Relaxed surfaces of WNiB2 (C2/m)

Miller indices refer to the conventional cell with roughly a = 8.2 Å, b = 3.0 Å, c = 6.0 Å, beta = 102.3°. A slab's termination, or an adsorbate's site, needn't be the most stable one. Unless it was free, the lattice is the bulk crystal's, which may come from another functional.

A (11-2) slab (20 B, 10 Ni and 10 W atoms), relaxed in r2SCAN:
40
Lattice="4.4021 0 0 0.9566 7.8303 0 0 0 24.2281" pbc="T T F"
B 4.262 6.462 7.484
B 4.462 1.56 7.579
Ni 1.044 4.899 7.568
B 3.307 0.304 7.731
W 2.07 7.396 7.941
W 2.228 2.282 8.082
B 4.431 3.183 8.138
Ni 3.216 4.925 8.284
Ni 4.395 6.765 9.521
B 2.277 0.568 9.58
B 3.399 3.493 9.657
W 4.488 1.459 9.893
W 1.177 4.252 10.092
B 2.289 2.228 10.275
B 3.402 5.14 10.381
Ni 2.154 6.83 10.47
Ni 2.426 0.784 11.62
B 1.191 2.474 11.674
B 2.33 5.384 11.816
W 3.423 3.378 11.98
W 4.531 6.121 12.248
B 1.222 4.115 12.412
Ni 0.17 0.884 12.608
B 2.362 7.025 12.554
Ni 1.399 2.67 13.758
B 4.553 4.359 13.847
B 1.263 7.271 13.953
W 2.375 5.247 14.136
W 2.51 0.21 14.335
B 0.318 1.101 14.648
B 4.556 6.006 14.571
Ni 3.559 2.734 14.707
Ni 4.739 4.575 15.944
B 3.524 6.316 16.09
W 1.325 7.217 16.146
W 1.483 2.103 16.287
B 3.691 1.365 16.497
B 2.536 0.109 16.649
B 3.692 3.037 16.744
Ni 2.509 4.6 16.66

A (001) slab (12 B, 6 Ni and 6 W atoms), relaxed in r2SCAN with the first 10 atoms held:
24
Lattice="3.041 0 0 -1.5205 4.1312 0 0 0 31.063" pbc="T T F"
B 0 1.179 12.007
Ni 1.521 0.428 13.213
Ni 0 2.27 13.784
B 1.521 1.519 14.99
W 1.521 3.892 15.468
B 0 2.104 15.751
B 0 3.292 17.089
W 1.521 1.505 17.371
B 1.521 3.877 17.85
Ni 0 3.126 19.056
Ni 1.521 1.778 7.527
Ni 0 3.627 7.956
B 1.521 2.977 9.122
W 0 1.2 9.606
B 0 3.558 9.909
B 1.521 0.601 11.245
W 1.521 2.935 11.499
Ni 0 0.833 19.62
B 1.521 0.104 20.832
W 1.521 2.473 21.281
B 0 0.724 21.592
W 1.521 0.073 23.146
B 0 1.829 23.237
B 1.521 2.467 23.585

A (100) slab (12 B, 6 Ni and 6 W atoms), relaxed in r2SCAN:
24
Lattice="3.041 0 0 0 6.0162 0 0 0 25.3041" pbc="T T F"
B 0 4.575 7.364
Ni 0 2.515 7.586
W 1.521 0.148 7.749
B 1.521 3.886 7.788
B 0 1.131 9.177
Ni 1.521 2.502 9.536
W 0 4.77 9.766
B 1.521 0.509 9.925
B 1.521 5.477 11.374
W 0 1.205 11.583
Ni 1.521 3.501 11.689
B 0 4.902 12.128
B 1.521 2.098 13.176
Ni 0 3.499 13.615
W 1.521 5.795 13.721
B 0 1.523 13.93
B 0 0.475 15.379
W 1.521 2.231 15.538
Ni 0 4.498 15.768
B 1.521 5.869 16.127
B 0 3.114 17.516
W 0 0.836 17.555
Ni 1.521 4.485 17.718
B 1.521 2.425 17.94

A (31-1) slab (24 B, 12 Ni and 12 W atoms), relaxed in r2SCAN:
48
Lattice="6.1542 0 0 2.9383 5.9246 0 0 0 25.5686" pbc="T T F"
B 5.343 0.757 7.428
B 3.709 0.185 7.462
B 5.907 4.628 7.457
Ni 3.546 2.134 7.639
W 1.434 0.392 7.847
Ni 5.944 2.676 7.877
B 4.349 4.037 7.909
W 8.17 4.475 7.931
B 3.078 1.159 9.34
B 3.69 4.988 9.46
Ni 1.45 2.468 9.617
W 5.366 0.822 9.78
Ni 3.844 3.064 9.817
W 6.027 4.784 9.807
B 1.539 0.54 10.075
B 8.315 4.375 10.14
B 0.783 1.549 11.378
B 7.569 5.355 11.464
W 3.092 1.136 11.749
Ni 5.298 2.853 11.657
W 3.738 5.131 11.814
Ni 7.683 3.418 11.884
B 5.415 0.91 12.098
B 6.052 4.714 12.162
B 4.687 1.885 13.407
B 5.324 5.69 13.471
Ni 3.055 3.181 13.685
W 0.847 1.468 13.755
W 7.647 5.463 13.82
Ni 5.44 3.747 13.912
B 3.169 1.244 14.105
B 3.802 5.051 14.19
B 2.424 2.224 15.429
B 0.107 0.135 15.494
W 4.712 1.816 15.761
Ni 6.895 3.535 15.751
W 5.372 5.777 15.789
Ni 3.134 4.131 15.952
B 0.894 1.612 16.109
B 7.66 5.44 16.228
W 2.569 2.124 17.637
W 0.212 0.283 17.722
B 6.39 2.563 17.66
Ni 4.795 3.924 17.692
Ni 7.192 4.466 17.929
B 4.092 0.49 18.106
B 4.832 1.972 18.112
B 5.396 5.843 18.141
